Relaxed point defects in Sm2As4O9 (P-1)

Each is one defect in a periodic cell, named by the atoms that it adds and removes. Nearby atoms may have rearranged, and its site needn't be the most stable one. Unless it was free, the lattice is the bulk crystal's, which may come from another functional.

F in place of one O atom (As24FO53Sm12, atomic moments summing to 0.6 μB), loosely relaxed in r2SCAN:
90
Lattice="-2.5962 -5.6946 -9.23 -8.7206 7.3448 0.0192 0.4407 9.0043 -9.2181" pbc="T T T"
As -8.425 8.616 -17.693
O -1.658 4.763 -16.202
O -8.645 9.031 -16.028
As -5.585 7.12 -15.776
As -5.217 3.948 -15.749
O -2.366 0.746 -15.412
O -4.627 5.642 -15.154
O -3.954 2.99 -15.053
Sm -9.199 6.772 -14.93
Sm -10.359 10.226 -14.722
O -6.691 7.211 -14.38
O -6.296 3.803 -14.326
O -8.199 11.155 -14.304
O -9.025 8.525 -13.371
O -8.627 5.075 -13.305
O -1.818 5.143 -13.293
Sm -4.973 2.097 -13.03
Sm -6.873 9.444 -12.949
O -2.653 1.996 -12.726
Sm -6.132 5.524 -12.732
Sm -8.047 12.885 -12.726
O -10.665 6.674 -12.591
O -4.564 9.322 -12.61
O -3.915 6.673 -12.401
O -4.247 4.2 -12.302
O -6.165 11.569 -12.235
As -10.128 8.391 -11.981
As -9.708 5.219 -11.887
As -2.901 5.192 -11.877
As -3.32 8.369 -11.864
O -6.669 3.256 -11.64
O -8.606 10.608 -11.621
O -4.856 0.271 -11.509
O -6.866 7.559 -11.486
O -4.568 -1.899 -10.266
O -6.363 5.385 -10.293
O -8.268 12.75 -10.291
As -6.986 3.67 -9.989
As -8.893 11.038 -9.967
As -5.158 -0.194 -9.859
As -6.993 7.061 -9.822
As -0.16 7.087 -9.843
O -5.562 2.939 -9.151
O -5.436 7.678 -9.169
O -7.453 10.305 -9.163
O -7.327 15.052 -9.162
As -2.063 -0.529 -9.101
O -3.786 -4.288 -9.045
O -3.635 0.33 -9.026
As -10.807 3.529 -8.648
As -3.946 3.52 -8.591
As -5.841 10.9 -8.619
As -3.938 6.937 -8.463
O -2.464 -2.051 -8.176
O -4.529 5.218 -8.121
O -6.421 12.594 -8.133
O -4.036 3.058 -6.915
O -5.911 10.422 -6.947
O -4.149 7.359 -6.798
As -7.934 5.44 -6.571
As -1.121 5.45 -6.592
F -2.25 -0.01 -6.507
As -7.534 2.262 -6.49
As -0.739 2.262 -6.513
O -6.589 6.439 -6.167
O -4.675 -0.895 -6.14
O -0.142 3.969 -6.004
O -6.97 3.974 -5.91
Sm -2.76 -2.18 -5.752
O -8.194 8.687 -5.754
O -6.29 1.324 -5.735
Sm -4.708 5.116 -5.693
Sm -5.87 8.559 -5.473
Sm -3.979 1.211 -5.399
O -2.203 5.533 -5.173
O -9.031 5.56 -5.164
O -1.804 2.174 -5.069
O -4.546 6.847 -4.121
O -2.664 -0.529 -4.042
O -4.148 3.453 -4.012
Sm -0.495 0.445 -3.759
Sm -1.64 3.891 -3.477
O -6.894 7.683 -3.444
O -6.224 5.032 -3.269
O -8.479 9.911 -2.983
As -5.641 6.745 -2.712
As -5.259 3.569 -2.621
O -2.168 1.651 -2.389
O -9.158 5.929 -2.263
As -2.578 2.062 -0.759

F in place of one O atom (As24FO53Sm12, charge -3), loosely relaxed in r2SCAN:
90
Lattice="-2.5962 -5.6946 -9.23 -8.7206 7.3448 0.0192 0.4407 9.0043 -9.2181" pbc="T T T"
O -3.444 4.113 -17.754
As -8.447 8.631 -17.71
O -8.576 9.03 -16.026
As -5.12 3.904 -15.878
As -5.557 7.12 -15.864
O -2.3 0.751 -15.382
O -4.615 5.612 -15.349
O -3.862 3.053 -15.022
Sm -9.127 6.78 -14.9
Sm -10.266 10.26 -14.704
O -6.669 7.14 -14.452
O -6.204 3.836 -14.348
O -8.053 11.129 -14.277
O -8.678 5.048 -13.32
O -1.65 4.99 -13.259
O -8.9 8.483 -13.319
Sm -4.921 2.152 -13.045
Sm -6.705 9.494 -12.977
O -3.774 6.472 -12.861
O -2.55 1.984 -12.759
Sm -5.935 5.531 -12.786
O -4.374 9.414 -12.751
Sm -7.854 12.908 -12.729
O -10.632 6.676 -12.526
O -4.145 4.123 -12.085
O -6.009 11.564 -12.084
As -10.056 8.395 -11.959
As -9.726 5.164 -11.89
As -2.835 5.288 -11.933
O -6.611 3.319 -11.66
O -4.719 0.449 -11.559
O -8.437 10.562 -11.611
O -6.558 7.65 -11.506
As -3.348 8.845 -11.443
O -4.72 -1.819 -10.491
O -6.378 5.451 -10.315
O -8.268 12.761 -10.306
As -3.12 10.797 -10.118
As -5.29 -0.221 -10.027
As -7.022 3.722 -10.045
As -8.884 11.05 -10.025
As -7.008 7.127 -9.906
As -0.208 7.114 -9.87
O -5.682 3.018 -9.055
O -7.538 10.347 -9.033
O -7.424 15.005 -9.036
O -3.951 0.279 -8.878
O -5.619 7.686 -8.92
As -2.442 -4.011 -8.569
As -2.407 -0.619 -8.586
As -4.029 3.561 -8.586
As -5.884 10.912 -8.611
As -4.022 6.949 -8.421
O -3.051 -2.241 -8.073
O -4.576 5.238 -8.075
O -6.402 12.601 -8.108
O -2.219 -0.051 -6.95
O -4.01 3.093 -6.908
O -5.857 10.436 -6.948
O -10.606 3.151 -6.846
O -4.104 7.328 -6.743
As -7.947 5.492 -6.59
As -1.062 5.467 -6.577
As -7.5 2.259 -6.543
As -0.699 2.275 -6.508
O -6.583 6.477 -6.202
O -4.685 -0.937 -6.065
O -6.957 3.978 -6.045
O -0.101 3.985 -5.972
O -6.196 1.374 -5.804
O -8.142 8.704 -5.767
Sm -2.797 -2.328 -5.668
Sm -3.889 1.161 -5.56
Sm -4.779 5.084 -5.557
Sm -5.787 8.583 -5.457
O -8.993 5.552 -5.158
O -2.169 5.572 -5.191
O -1.762 2.144 -5.071
F -2.432 -0.438 -4.416
O -4.515 6.887 -4.113
O -4.01 3.448 -3.884
O -6.399 5.213 -3.658
Sm -9.122 7.804 -3.739
Sm -1.664 3.987 -3.477
O -6.839 7.853 -3.447
O -8.568 9.929 -2.979
As -5.743 6.627 -2.807
O -2.405 1.172 -2.301
As -4.977 3.398 -2.34
O -9.045 5.961 -2.269

F in place of one O atom (As24FO53Sm12, charge -2, atomic moments summing to 0.6 μB), loosely relaxed in r2SCAN:
90
Lattice="-2.5962 -5.6946 -9.23 -8.7206 7.3448 0.0192 0.4407 9.0043 -9.2181" pbc="T T T"
O -3.624 4.452 -18.148
As -8.544 8.653 -17.745
O -1.719 4.735 -16.225
O -8.592 9.054 -16.063
As -5.221 3.919 -15.797
As -5.564 7.167 -15.807
O -2.307 0.753 -15.374
O -4.643 5.633 -15.303
O -3.92 3.036 -15.058
Sm -9.132 6.783 -14.905
Sm -10.302 10.248 -14.732
O -6.671 7.184 -14.403
O -6.249 3.841 -14.319
O -8.098 11.128 -14.321
O -1.687 4.976 -13.314
O -8.641 5.059 -13.32
O -8.917 8.515 -13.348
Sm -4.933 2.137 -13.028
Sm -6.717 9.457 -12.95
O -2.574 1.971 -12.767
O -3.775 6.486 -12.807
Sm -7.848 12.906 -12.77
Sm -5.952 5.545 -12.731
O -10.611 6.68 -12.552
O -4.317 9.472 -12.529
O -6.031 11.566 -12.164
O -4.161 4.115 -12.103
As -10.054 8.403 -11.976
As -9.707 5.169 -11.906
As -2.836 5.256 -11.941
O -4.827 0.371 -11.609
O -6.613 3.314 -11.646
O -8.438 10.562 -11.629
O -6.638 7.617 -11.493
As -3.165 8.852 -11.356
O -4.399 -1.832 -10.523
O -6.395 5.438 -10.277
O -8.258 12.76 -10.329
As -5.221 -0.344 -10.051
As -7.037 3.706 -10.028
As -8.877 11.041 -10.032
As -7.054 7.105 -9.88
As -0.25 7.078 -9.941
As -2.535 10.796 -9.896
O -7.516 10.346 -9.061
O -3.939 0.341 -8.953
O -5.696 3.019 -9.036
O -7.575 15.014 -8.964
O -5.65 7.685 -8.939
As -2.462 -3.798 -8.674
As -2.373 -0.457 -8.591
As -4.035 3.554 -8.578
As -5.869 10.936 -8.624
As -4.05 6.954 -8.457
O -2.983 -2.123 -8.053
O -4.569 5.244 -8.051
O -6.438 12.616 -8.116
O -2.246 0.111 -6.967
O -5.843 10.462 -6.955
O -4.028 3.08 -6.903
O -4.107 7.397 -6.794
As -7.921 5.45 -6.621
As -1.055 5.469 -6.609
As -7.482 2.228 -6.538
As -0.713 2.274 -6.549
O -6.583 6.451 -6.195
O -4.674 -0.913 -5.995
O -6.95 3.956 -6.013
O -0.114 3.989 -5.967
O -6.208 1.335 -5.759
O -8.151 8.686 -5.838
Sm -2.837 -2.329 -5.627
Sm -4.754 5.087 -5.574
Sm -3.895 1.201 -5.484
Sm -5.82 8.578 -5.495
O -9.01 5.526 -5.218
O -2.186 5.575 -5.24
O -1.748 2.14 -5.091
F -2.429 -0.423 -4.442
O -4.514 6.91 -4.155
O -3.999 3.413 -3.96
Sm -9.096 7.789 -3.798
Sm -1.587 3.98 -3.561
O -6.324 5.173 -3.601
O -6.836 7.822 -3.481
O -8.515 9.911 -3.046
As -5.704 6.647 -2.818
As -4.952 3.268 -2.435
O -2.27 1.235 -2.306
O -9.011 5.944 -2.314

F in place of one O atom (As24FO53Sm12, charge +1), relaxed in HSE06:
90
Lattice="-2.5962 -5.6946 -9.23 -8.7206 7.3448 0.0192 0.4407 9.0043 -9.2181" pbc="T T T"
As -8.411 8.63 -17.663
O -1.733 4.734 -16.138
O -8.691 9.052 -16.013
As -5.575 7.149 -15.768
As -5.225 3.932 -15.712
O -2.368 0.74 -15.367
O -4.639 5.652 -15.177
O -3.975 2.998 -14.972
Sm -9.188 6.801 -14.926
Sm -10.382 10.192 -14.658
O -6.67 7.227 -14.375
O -6.315 3.819 -14.308
O -8.225 11.144 -14.283
O -8.656 5.145 -13.253
O -1.831 5.088 -13.252
O -9.055 8.502 -13.333
Sm -4.995 2.114 -12.977
Sm -6.894 9.445 -12.925
O -2.679 1.988 -12.674
Sm -6.172 5.53 -12.733
Sm -8.044 12.871 -12.729
O -4.563 9.331 -12.637
O -10.744 6.685 -12.476
O -3.856 6.681 -12.54
O -4.29 4.231 -12.279
O -6.167 11.575 -12.262
As -3.286 8.381 -11.963
As -9.77 5.226 -11.88
As -2.937 5.204 -11.862
As -10.151 8.388 -11.934
O -6.688 3.259 -11.64
O -8.576 10.609 -11.617
O -4.949 0.219 -11.52
O -6.833 7.567 -11.503
O -4.502 -1.953 -10.332
O -6.36 5.396 -10.319
O -8.26 12.759 -10.317
As -6.949 3.684 -9.989
As -8.861 11.053 -9.975
As -5.064 -0.275 -9.878
As -0.12 7.097 -9.868
As -6.934 7.079 -9.841
O -3.392 0.263 -9.31
O -3.621 -4.358 -9.196
O -5.497 2.966 -9.204
O -5.353 7.666 -9.244
O -7.429 10.341 -9.155
O -7.263 15.036 -9.232
As -1.977 -0.494 -8.664
As -10.75 3.499 -8.566
As -3.935 3.561 -8.558
As -5.834 10.913 -8.571
As -3.916 6.955 -8.431
O -2.555 -2.079 -8.128
O -4.514 5.244 -8.093
O -6.389 12.61 -8.103
F -2.259 0.063 -6.919
O -4.074 3.065 -6.899
O -5.944 10.44 -6.903
O -4.198 7.393 -6.787
As -7.572 2.253 -6.465
As -0.7 2.309 -6.495
As -7.951 5.424 -6.55
As -1.125 5.455 -6.548
O -4.632 -0.882 -6.158
O -6.615 6.426 -6.13
O -7.002 3.965 -5.908
O -0.155 3.983 -5.916
O -6.325 1.313 -5.721
Sm -4.729 5.14 -5.684
O -8.201 8.674 -5.749
Sm -2.859 -2.303 -5.626
Sm -5.886 8.556 -5.465
Sm -4.055 1.269 -5.367
O -9.089 5.533 -5.187
O -2.224 5.537 -5.16
O -1.832 2.126 -5.123
O -2.665 -0.471 -4.186
O -4.556 6.86 -4.126
O -4.169 3.449 -4.036
Sm -9.199 7.79 -3.732
Sm -1.673 3.861 -3.539
O -6.896 7.686 -3.453
O -6.221 5.034 -3.274
O -8.513 9.917 -3.06
As -5.646 6.748 -2.719
As -5.271 3.577 -2.639
O -2.187 1.602 -2.428
O -9.167 5.918 -2.298
As -2.481 2.016 -0.782

F in place of one O atom (As24FO53Sm12, atomic moments summing to 0.5 μB), relaxed in HSE06:
90
Lattice="-2.5962 -5.6946 -9.23 -8.7206 7.3448 0.0192 0.4407 9.0043 -9.2181" pbc="T T T"
As -8.44 8.617 -17.678
O -1.682 4.769 -16.17
O -8.664 9.042 -16.024
As -5.575 7.113 -15.756
As -5.209 3.948 -15.729
O -2.355 0.735 -15.383
O -4.623 5.639 -15.152
O -3.956 2.989 -15.025
Sm -9.193 6.779 -14.923
Sm -10.365 10.215 -14.722
O -6.685 7.195 -14.375
O -6.296 3.802 -14.318
O -8.204 11.152 -14.298
O -9.022 8.522 -13.37
O -8.634 5.092 -13.31
O -1.822 5.164 -13.295
Sm -4.971 2.109 -13.022
Sm -6.87 9.451 -12.944
O -2.65 1.998 -12.74
Sm -6.138 5.517 -12.741
Sm -8.051 12.88 -12.738
O -10.671 6.677 -12.588
O -4.563 9.329 -12.626
O -3.918 6.677 -12.41
O -4.257 4.216 -12.322
O -6.174 11.581 -12.259
As -10.135 8.388 -11.994
As -9.717 5.226 -11.906
As -2.911 5.204 -11.896
As -3.328 8.371 -11.88
O -6.652 3.246 -11.645
O -8.584 10.599 -11.629
O -4.841 0.264 -11.537
O -6.841 7.56 -11.507
O -4.586 -1.906 -10.305
O -6.373 5.383 -10.32
O -8.28 12.751 -10.32
As -6.971 3.671 -10.005
As -8.881 11.04 -9.989
As -5.153 -0.205 -9.898
As -6.986 7.056 -9.853
As -0.153 7.086 -9.876
O -5.557 2.96 -9.152
O -5.444 7.651 -9.169
O -7.455 10.331 -9.16
O -7.336 15.027 -9.16
As -2.048 -0.544 -9.101
O -3.628 0.285 -9.065
O -3.788 -4.264 -9.042
As -10.823 3.542 -8.609
As -3.958 3.524 -8.558
As -5.853 10.903 -8.593
As -3.953 6.937 -8.446
O -2.456 -2.046 -8.148
O -4.516 5.22 -8.096
O -6.405 12.595 -8.108
O -4.055 3.056 -6.891
O -5.931 10.421 -6.93
O -4.168 7.371 -6.793
As -7.922 5.436 -6.551
As -1.109 5.443 -6.568
F -2.276 0.007 -6.5
As -7.53 2.263 -6.468
As -0.735 2.263 -6.493
O -4.667 -0.907 -6.116
O -6.578 6.43 -6.14
O -0.136 3.966 -5.998
O -6.967 3.971 -5.907
Sm -2.752 -2.162 -5.741
O -6.294 1.319 -5.716
Sm -4.703 5.123 -5.684
O -8.198 8.68 -5.737
Sm -5.875 8.557 -5.477
Sm -3.98 1.204 -5.397
O -9.027 5.547 -5.163
O -2.198 5.517 -5.166
O -1.806 2.174 -5.061
O -4.543 6.849 -4.125
O -2.661 -0.525 -4.04
O -4.155 3.467 -4.015
Sm -0.49 0.454 -3.755
Sm -1.644 3.877 -3.491
O -6.89 7.686 -3.467
O -6.225 5.036 -3.269
O -8.487 9.925 -3.017
As -5.646 6.746 -2.73
As -5.27 3.576 -2.638
O -2.15 1.639 -2.392
O -9.128 5.93 -2.287
As -2.567 2.06 -0.775

F in place of one O atom (As24FO53Sm12, charge -1), relaxed in HSE06:
90
Lattice="-2.5962 -5.6946 -9.23 -8.7206 7.3448 0.0192 0.4407 9.0043 -9.2181" pbc="T T T"
As -8.425 8.603 -17.676
O -1.673 4.768 -16.181
O -8.66 9.056 -16.033
As -5.209 3.951 -15.733
As -5.57 7.117 -15.749
O -2.354 0.738 -15.402
O -4.623 5.639 -15.157
O -3.955 2.988 -15.037
Sm -9.208 6.751 -14.887
Sm -10.362 10.22 -14.743
O -6.679 7.194 -14.365
O -6.291 3.794 -14.319
O -8.203 11.161 -14.298
O -9.016 8.541 -13.381
O -8.612 5.07 -13.323
O -1.83 5.183 -13.303
Sm -4.968 2.095 -13.027
Sm -6.878 9.452 -12.937
O -2.655 1.981 -12.766
Sm -6.161 5.506 -12.739
O -10.609 6.659 -12.72
Sm -8.064 12.881 -12.732
O -4.567 9.329 -12.608
O -3.948 6.672 -12.376
O -4.26 4.207 -12.337
O -6.188 11.583 -12.256
As -10.155 8.344 -12.022
As -9.71 5.231 -11.862
As -2.921 5.205 -11.906
As -3.338 8.36 -11.861
O -4.835 0.265 -11.55
O -6.642 3.233 -11.633
O -8.592 10.607 -11.626
O -6.849 7.562 -11.498
O -4.703 -1.907 -10.299
O -6.371 5.378 -10.318
O -8.303 12.749 -10.314
As -6.99 3.675 -10.005
As -8.894 11.029 -9.983
As -5.143 -0.164 -9.881
As -0.143 7.092 -9.87
As -6.973 7.059 -9.841
As -2.006 -0.57 -9.34
O -5.404 7.641 -9.19
O -7.455 10.33 -9.167
O -7.304 15.012 -9.192
O -3.626 0.288 -9.087
O -5.589 2.974 -9.116
O -3.832 -4.22 -9.007
As -2.118 -3.757 -8.643
As -3.97 3.505 -8.55
As -5.855 10.908 -8.594
As -3.929 6.93 -8.437
O -2.388 -2.039 -8.16
O -4.5 5.215 -8.088
O -6.411 12.59 -8.098
O -4.062 3.052 -6.879
O -5.925 10.408 -6.938
O -4.161 7.366 -6.786
As -7.911 5.44 -6.556
As -1.109 5.438 -6.571
As -0.76 2.248 -6.49
As -7.52 2.269 -6.463
F -2.259 0.035 -6.407
O -4.663 -0.905 -6.104
O -0.127 3.963 -6.05
O -6.568 6.435 -6.139
O -6.952 3.974 -5.898
Sm -2.717 -2.137 -5.801
O -6.293 1.317 -5.703
Sm -4.694 5.122 -5.677
O -8.207 8.682 -5.733
Sm -5.883 8.573 -5.46
Sm -3.967 1.204 -5.372
O -9.013 5.548 -5.165
O -2.187 5.506 -5.157
O -1.805 2.207 -5.031
O -4.552 6.847 -4.118
O -2.666 -0.546 -4.009
O -4.17 3.471 -4.001
Sm -0.507 0.469 -3.754
O -6.901 7.675 -3.466
Sm -1.611 3.889 -3.425
O -6.238 5.037 -3.254
O -8.469 9.919 -3
As -5.656 6.744 -2.722
As -5.282 3.574 -2.626
O -2.146 1.637 -2.376
O -9.132 5.931 -2.284
As -2.608 2.053 -0.762

C in place of one As atom (As23CO54Sm12, charge -1), loosely relaxed in r2SCAN:
90
Lattice="-2.5962 -5.6946 -9.23 -8.7206 7.3448 0.0192 0.4407 9.0043 -9.2181" pbc="T T T"
As -8.848 8.433 -17.785
O -1.664 4.69 -16.172
O -8.668 8.946 -16.122
As -5.564 7.118 -15.797
As -5.175 3.924 -15.684
O -2.34 0.71 -15.207
O -4.59 5.648 -15.159
O -3.893 3.017 -14.938
Sm -9.117 6.734 -14.949
Sm -10.296 10.177 -14.681
O -6.622 7.262 -14.364
O -8.127 11.125 -14.363
O -6.202 3.835 -14.219
O -8.971 8.466 -13.34
O -8.545 5.132 -13.195
O -1.673 5.134 -13.219
Sm -6.848 9.454 -13
Sm -4.889 2.174 -12.901
C -3.644 8.277 -12.909
O -4.035 7.082 -12.801
O -4.4 9.297 -12.782
Sm -5.997 5.613 -12.664
Sm -7.987 12.865 -12.714
O -2.588 1.982 -12.636
O -10.666 6.66 -12.443
O -6.064 11.535 -12.252
O -4.108 4.324 -12.132
As -10.056 8.352 -11.926
As -9.673 5.188 -11.831
O -8.539 10.649 -11.753
O -6.578 3.333 -11.585
As -2.596 5.109 -11.636
O -4.846 0.243 -11.494
O -6.695 7.707 -11.429
As -9.544 11.055 -10.371
O -8.724 12.759 -10.355
O -4.506 -1.961 -10.314
O -6.422 5.502 -10.254
As -7.007 3.78 -9.972
As -0.503 7.147 -10
As -5.126 -0.284 -9.861
As -7.1 7.209 -9.809
O -3.826 -4.37 -9.012
O -3.64 0.306 -9.025
O -5.625 3.074 -9.041
O -5.672 7.707 -8.844
O -7.881 14.887 -8.839
As -3.976 3.67 -8.658
As -2.137 -3.879 -8.642
O -7.644 9.871 -8.606
As -2.065 -0.427 -8.492
As -4.041 7.075 -8.455
As -6.15 10.666 -8.55
O -2.593 -2.157 -8.145
O -4.513 5.328 -8.092
O -6.788 12.467 -8.091
O -3.918 3.151 -6.997
O -2.176 -0.043 -6.808
O -4.085 7.424 -6.755
O -5.703 10.489 -6.812
As -7.491 2.276 -6.558
As -0.627 2.261 -6.579
As -1.038 5.438 -6.558
As -7.874 5.486 -6.545
O -4.632 -0.892 -6.224
O -6.933 3.98 -5.961
O -6.534 6.44 -6.031
O -0.102 3.946 -5.919
O -6.219 1.359 -5.814
O -8.124 8.664 -5.774
Sm -2.774 -2.324 -5.708
Sm -3.888 1.282 -5.652
Sm -4.621 5.159 -5.663
Sm -5.805 8.614 -5.447
O -9.02 5.542 -5.166
O -2.195 5.497 -5.194
O -1.747 2.102 -5.106
O -2.848 -0.518 -4.116
O -4.081 3.418 -4.078
O -4.467 6.891 -4.076
Sm -9.178 7.783 -3.775
Sm -1.586 3.845 -3.547
O -6.842 7.688 -3.426
O -6.122 5.014 -3.294
O -8.411 9.888 -3.062
As -5.155 3.54 -2.656
As -5.592 6.741 -2.697
O -2.058 1.576 -2.41
O -8.986 5.97 -2.302
As -2.549 1.998 -0.82

C in place of one As atom (As23CO54Sm12, charge +1), loosely relaxed in r2SCAN:
90
Lattice="-2.5962 -5.6946 -9.23 -8.7206 7.3448 0.0192 0.4407 9.0043 -9.2181" pbc="T T T"
As -8.378 8.635 -17.64
O -1.687 4.757 -16.126
O -8.627 9.051 -15.974
As -5.239 3.909 -15.764
As -5.661 7.125 -15.802
O -2.347 0.745 -15.432
O -4.632 5.634 -15.362
O -3.961 3.017 -14.996
Sm -9.184 6.775 -14.889
Sm -10.369 10.189 -14.669
O -6.709 7.152 -14.354
O -6.277 3.847 -14.3
O -8.24 11.194 -14.225
O -2.164 4.979 -13.255
O -9.027 8.51 -13.305
O -8.664 5.059 -13.219
Sm -4.974 2.077 -13.016
O -3.838 6.39 -12.852
Sm -6.858 9.465 -12.901
C -3.34 5.189 -12.767
O -2.69 1.905 -12.698
Sm -6.2 5.533 -12.662
O -4.468 9.469 -12.581
Sm -7.962 12.911 -12.64
O -10.696 6.653 -12.484
O -4.106 4.286 -12.294
O -6.119 11.59 -12.199
As -10.139 8.373 -11.909
As -9.794 5.156 -11.836
As -3.127 8.681 -11.84
O -6.529 3.288 -11.609
O -8.557 10.669 -11.604
O -4.983 0.172 -11.544
O -6.804 7.587 -11.462
O -4.488 -2.082 -10.457
O -6.395 5.408 -10.248
O -8.275 12.788 -10.232
As -6.964 3.667 -9.967
As -8.895 11.071 -9.953
As -5.038 -0.359 -9.894
As -6.968 7.112 -9.788
As -0.109 7.153 -9.8
O -3.428 0.249 -9.378
O -3.496 -4.429 -9.298
O -5.4 7.718 -9.166
O -7.241 15.076 -9.172
O -5.58 2.977 -9.055
O -7.478 10.345 -9.099
As -10.681 3.548 -8.559
As -3.941 3.585 -8.604
As -5.853 10.925 -8.582
As -2.003 -0.415 -8.493
As -3.924 6.989 -8.432
O -2.642 -2.119 -8.183
O -4.514 5.272 -8.118
O -6.401 12.621 -8.088
O -3.985 3.109 -6.928
O -5.911 10.446 -6.908
O -2.33 0.033 -6.847
O -4.183 7.382 -6.763
As -1.108 5.46 -6.604
As -0.749 2.262 -6.498
As -7.969 5.434 -6.515
As -7.602 2.285 -6.438
O -4.755 -0.885 -6.142
O -6.629 6.449 -6.128
O -6.991 3.987 -5.86
O -0.198 3.984 -5.897
O -8.196 8.681 -5.766
Sm -2.859 -2.17 -5.728
O -6.341 1.344 -5.712
Sm -4.727 5.143 -5.698
Sm -4.012 1.24 -5.502
Sm -5.874 8.58 -5.458
O -2.221 5.615 -5.209
O -1.827 2.113 -5.065
O -9.07 5.542 -5.107
O -2.643 -0.451 -4.128
O -4.55 6.87 -4.111
O -4.123 3.47 -4.037
Sm -9.164 7.75 -3.76
Sm -1.644 3.944 -3.628
O -6.868 7.703 -3.406
O -6.191 5.044 -3.212
O -8.575 9.885 -3.033
As -5.612 6.761 -2.677
As -5.188 3.57 -2.61
O -2.408 1.271 -2.256
O -9.131 5.942 -2.243
As -2.44 1.982 -0.615

C in place of one As atom (As23CO54Sm12, atomic moments summing to 0.6 μB), loosely relaxed in r2SCAN:
90
Lattice="-2.5962 -5.6946 -9.23 -8.7206 7.3448 0.0192 0.4407 9.0043 -9.2181" pbc="T T T"
As -8.624 8.624 -17.741
O -1.65 4.719 -16.173
O -8.616 9.027 -16.058
As -5.555 7.111 -15.806
As -5.204 3.924 -15.729
O -2.326 0.71 -15.326
O -4.606 5.636 -15.156
O -3.936 2.99 -15.003
Sm -9.141 6.756 -14.922
Sm -10.33 10.192 -14.719
O -6.658 7.232 -14.403
O -6.256 3.826 -14.281
O -8.146 11.114 -14.31
O -8.587 5.112 -13.255
O -9 8.494 -13.344
O -1.693 5.063 -13.242
Sm -4.938 2.132 -12.962
Sm -6.843 9.423 -13.011
C -3.637 8.255 -12.865
O -2.626 1.977 -12.7
Sm -6.026 5.592 -12.713
O -3.999 7.05 -12.735
O -4.415 9.261 -12.748
Sm -7.971 12.842 -12.711
O -10.673 6.673 -12.469
O -6.044 11.513 -12.254
O -4.172 4.308 -12.243
As -9.684 5.202 -11.857
As -10.096 8.388 -11.934
As -2.604 4.858 -11.687
O -6.605 3.294 -11.618
O -8.434 10.563 -11.618
O -4.849 0.252 -11.485
O -6.75 7.635 -11.48
O -4.524 -1.936 -10.28
O -6.423 5.453 -10.278
O -8.385 12.717 -10.286
As -7.03 3.727 -10.001
As -8.946 10.96 -10.009
As -5.174 -0.261 -9.853
As -0.345 7.048 -9.902
As -7.135 7.112 -9.865
O -3.811 -4.365 -9.017
O -3.726 0.327 -8.959
O -5.659 3.039 -9.046
O -7.572 10.312 -9.012
O -5.754 7.706 -8.89
O -7.686 14.951 -8.875
As -4.008 3.647 -8.667
As -2.14 -3.818 -8.635
As -5.915 10.866 -8.609
As -2.132 -0.396 -8.476
As -4.111 7.064 -8.495
O -2.646 -2.12 -8.104
O -4.559 5.316 -8.119
O -6.445 12.575 -8.113
O -3.94 3.149 -6.997
O -5.886 10.425 -6.923
O -2.197 0.007 -6.793
O -4.144 7.428 -6.8
As -1.076 5.431 -6.553
As -7.528 2.277 -6.526
As -0.689 2.253 -6.502
As -7.92 5.471 -6.514
O -4.645 -0.903 -6.169
O -6.572 6.436 -6.045
O -6.968 3.978 -5.911
O -0.13 3.954 -5.899
O -6.247 1.348 -5.816
Sm -2.781 -2.326 -5.676
Sm -4.656 5.152 -5.692
O -8.168 8.655 -5.735
Sm -3.931 1.279 -5.632
Sm -5.849 8.589 -5.44
O -2.194 5.548 -5.168
O -1.784 2.115 -5.08
O -9.048 5.543 -5.119
O -2.852 -0.516 -4.089
O -4.088 3.443 -4.081
O -4.515 6.873 -4.101
Sm -0.489 0.426 -3.725
Sm -1.607 3.869 -3.501
O -6.878 7.673 -3.414
O -6.157 5.004 -3.272
O -8.437 9.898 -3.033
As -5.157 3.545 -2.659
As -5.615 6.734 -2.698
O -2.089 1.607 -2.395
O -9.048 5.915 -2.259
As -2.551 2.018 -0.792
